Relaxed structures: Fm-3m Ar(100) on Pnma Cd2GeAs4(001)

4 cells of Ar(100) on 1 of Cd2GeAs4(001), with [01-1] along [100]; the film is strained by +1.3% and −1.2% in the plane and +0.1% along its normal. The learned potential PET-MAD placed the film on the substrate, for up to three pairs of terminations. DFT then relaxed up to 6 Å on each side of the interface, with the rest of the substrate held and the rest of the film rigid, and the same atoms of each slab alone.

The interface (Ar28As32Cd16Ge8), relaxed in r2SCAN+rVV10:
84
Lattice="7.2303 0 0 0 7.4164 0 0 0 57.6" pbc="T T F"
As 0.278 3.783 7.068
As 0.272 7.347 7.065
Cd 2.626 0.001 8.201
Cd 2.626 3.703 8.211
Ge 6.765 1.857 8.374
As 6.484 5.564 8.412
As 4.38 1.853 8.947
As 2.921 5.564 10.117
As 0.808 1.851 10.492
Ge 0.538 5.564 10.524
Cd 4.308 0.211 11.146
Cd 4.314 3.505 11.145
As 6.898 0.083 11.721
As 6.901 3.625 11.719
As 3.29 0.098 13.6
As 3.29 3.61 13.6
Cd 0.666 0.19 14.172
Cd 0.666 3.518 14.172
As 4.443 1.854 14.846
Ge 4.191 5.562 14.775
As 6.555 5.562 15.315
As 0.675 1.854 16.34
As 2.787 5.562 16.809
Ge 3.039 1.854 16.88
Cd 6.564 3.898 17.483
Cd 6.564 7.226 17.483
As 3.94 3.806 18.055
As 3.94 7.318 18.055
As 0.325 3.806 19.965
As 0.325 7.318 19.965
Cd 2.949 3.898 20.537
Cd 2.949 7.226 20.537
Ge 6.654 1.854 21.14
As 6.402 5.562 21.211
As 4.29 1.854 21.68
As 2.94 5.562 22.706
As 0.828 1.854 23.174
Ge 0.576 5.562 23.245
Cd 4.281 0.19 23.848
Cd 4.281 3.518 23.848
As 6.905 0.098 24.421
As 6.905 3.61 24.421
As 3.28 0.102 26.32
As 3.279 3.605 26.319
Cd 0.676 0.264 26.903
Cd 0.676 3.444 26.903
Ge 4.166 5.56 27.492
As 4.396 1.855 27.594
As 6.548 5.562 27.891
As 0.732 1.855 29.16
As 2.862 5.561 29.6
Ge 3.117 1.855 29.711
Cd 6.224 3.759 29.864
Cd 6.224 7.366 29.863
As 3.861 3.809 30.997
As 3.86 7.316 30.995
Ar 0.507 5.552 32.94
Ar 1.243 1.844 33.34
Ar 4.944 1.82 34.099
Ar 4.277 5.571 34.412
Ar 1.803 4.064 36.505
Ar 2.333 0.391 36.662
Ar 5.958 7.314 37.045
Ar 5.564 3.597 37.132
Ar 0.334 1.794 39.643
Ar 3.949 1.794 39.643
Ar 0.334 5.502 39.643
Ar 3.949 5.502 39.643
Ar 2.142 3.648 42.234
Ar 5.757 3.648 42.234
Ar 2.142 7.357 42.234
Ar 5.757 7.357 42.234
Ar 0.334 1.794 44.825
Ar 3.949 1.794 44.825
Ar 0.334 5.502 44.825
Ar 3.949 5.502 44.825
Ar 2.126 3.641 47.61
Ar 5.741 3.641 47.61
Ar 2.126 7.349 47.61
Ar 5.741 7.349 47.61
Ar 0.28 1.788 50.341
Ar 3.895 1.788 50.341
Ar 0.28 5.497 50.341
Ar 3.895 5.497 50.341

The strained slab of Fm-3m Ar(100) alone (Ar28), relaxed in r2SCAN+rVV10:
28
Lattice="7.2303 0 0 0 7.4164 0 0 0 30.24" pbc="T T F"
Ar 3.937 1.767 7.045
Ar 0.293 5.467 7.048
Ar 0.328 1.742 7.053
Ar 3.913 5.465 7.052
Ar 2.154 3.593 9.781
Ar 5.771 3.638 9.787
Ar 2.143 7.29 9.777
Ar 5.757 7.341 9.767
Ar 0.381 1.765 12.497
Ar 3.996 1.765 12.497
Ar 0.381 5.474 12.497
Ar 3.996 5.474 12.497
Ar 2.189 3.619 15.089
Ar 5.804 3.619 15.089
Ar 2.189 7.328 15.089
Ar 5.804 7.328 15.089
Ar 0.381 1.765 17.68
Ar 3.996 1.765 17.68
Ar 0.381 5.474 17.68
Ar 3.996 5.474 17.68
Ar 2.173 3.612 20.464
Ar 5.788 3.612 20.464
Ar 2.173 7.321 20.464
Ar 5.788 7.321 20.464
Ar 0.327 1.76 23.195
Ar 3.942 1.76 23.195
Ar 0.327 5.468 23.195
Ar 3.942 5.468 23.195
